Relaxed surfaces of BaGa (R-3m)

Miller indices refer to the conventional cell with roughly a = 4.5 Å, c = 27.4 Å. A slab's termination, or an adsorbate's site, needn't be the most stable one. Unless it was free, the lattice is the bulk crystal's, which may come from another functional.

A (0001) slab (4 Ba and 4 Ga atoms), relaxed in r2SCAN+rVV10:
8
Lattice="4.4203 0 0 -2.2101 3.8281 0 0 0 29.6716" pbc="T T F"
Ba 0 0 7.926
Ga 2.21 1.276 10.246
Ga 0 2.552 10.253
Ba 0 0 12.645
Ba 0 2.552 17.027
Ga 0 0 19.418
Ga 2.21 1.276 19.425
Ba 0 2.552 21.745
